Relaxed surfaces of WO3 (P6)

Miller indices refer to the conventional cell with roughly a = 10.1 Å, c = 7.7 Å. A slab's termination, or an adsorbate's site, needn't be the most stable one. Unless it was free, the lattice is the bulk crystal's, which may come from another functional.

A (10-10) slab (72 O and 24 W atoms), relaxed in r2SCAN+U:
96
Lattice="7.7025 0 0 0 10.1244 0 0 0 32.3905" pbc="T T F"
O 2.748 2.794 7.308
O 6.612 7.325 7.311
O 6.61 5.003 8.788
O 2.757 5.113 8.787
W 2.59 3.252 8.925
W 6.443 6.866 8.926
O 0.736 3.201 9.086
O 4.731 3.179 9.131
O 0.881 6.935 9.144
O 4.588 6.916 9.074
W 6.484 3.197 9.537
W 2.638 6.921 9.537
O 6.635 1.375 9.803
O 2.729 1.464 9.776
O 2.787 8.742 9.8
O 6.577 8.652 9.777
O 0.809 10.114 11.046
O 4.66 0.002 11.053
W 2.585 0.178 11.068
O 2.749 3.808 11.093
O 6.582 6.31 11.094
W 6.437 9.941 11.069
O 6.505 3.687 11.201
O 2.676 6.433 11.201
O 2.714 1.272 12.496
O 6.587 1.304 12.485
W 2.552 4.815 12.533
O 0.769 4.995 12.524
W 6.403 5.305 12.538
O 2.731 8.814 12.485
O 6.571 8.848 12.499
O 4.62 5.126 12.553
O 2.734 3.595 13.841
O 6.575 3.721 13.789
O 2.702 6.399 13.791
O 6.606 6.524 13.843
W 6.407 1.958 14.159
W 2.554 8.163 14.16
O 4.632 1.861 14.301
O 0.781 8.279 14.314
O 4.638 8.269 14.348
O 0.787 1.83 14.358
W 2.559 1.735 14.516
W 6.408 8.384 14.516
O 6.569 0.029 14.776
O 2.742 10.092 14.774
O 6.571 2.256 16.147
O 2.726 7.869 16.148
O 2.726 2.255 16.242
O 6.571 7.868 16.244
O 2.742 0.033 17.616
O 6.569 10.095 17.615
W 6.408 1.74 17.875
W 2.559 8.389 17.874
O 4.638 1.856 18.043
O 0.787 8.295 18.032
O 0.781 1.845 18.077
O 4.632 8.263 18.089
W 2.554 1.961 18.23
W 6.407 8.167 18.231
O 6.606 3.601 18.547
O 2.734 6.529 18.549
O 2.702 3.725 18.599
O 6.575 6.404 18.601
O 4.62 4.999 19.838
O 2.731 1.31 19.905
O 6.571 1.277 19.892
W 6.403 4.82 19.853
O 0.769 5.129 19.867
W 2.552 5.309 19.857
O 6.587 8.82 19.905
O 2.714 8.852 19.894
O 2.676 3.692 21.189
O 6.505 6.437 21.19
O 0.809 0.011 21.344
W 6.437 0.183 21.322
O 6.582 3.815 21.297
O 2.749 6.316 21.297
W 2.585 9.946 21.323
O 4.66 10.122 21.338
O 2.787 1.383 22.59
O 6.577 1.473 22.613
O 2.729 8.66 22.615
O 6.635 8.749 22.587
W 2.638 3.203 22.854
W 6.484 6.927 22.854
O 0.881 3.189 23.247
O 4.588 3.208 23.317
O 0.736 6.923 23.304
O 4.731 6.945 23.259
W 6.443 3.258 23.464
W 2.59 6.872 23.465
O 2.757 5.011 23.604
O 6.61 5.121 23.602
O 6.612 2.799 25.08
O 2.748 7.33 25.082
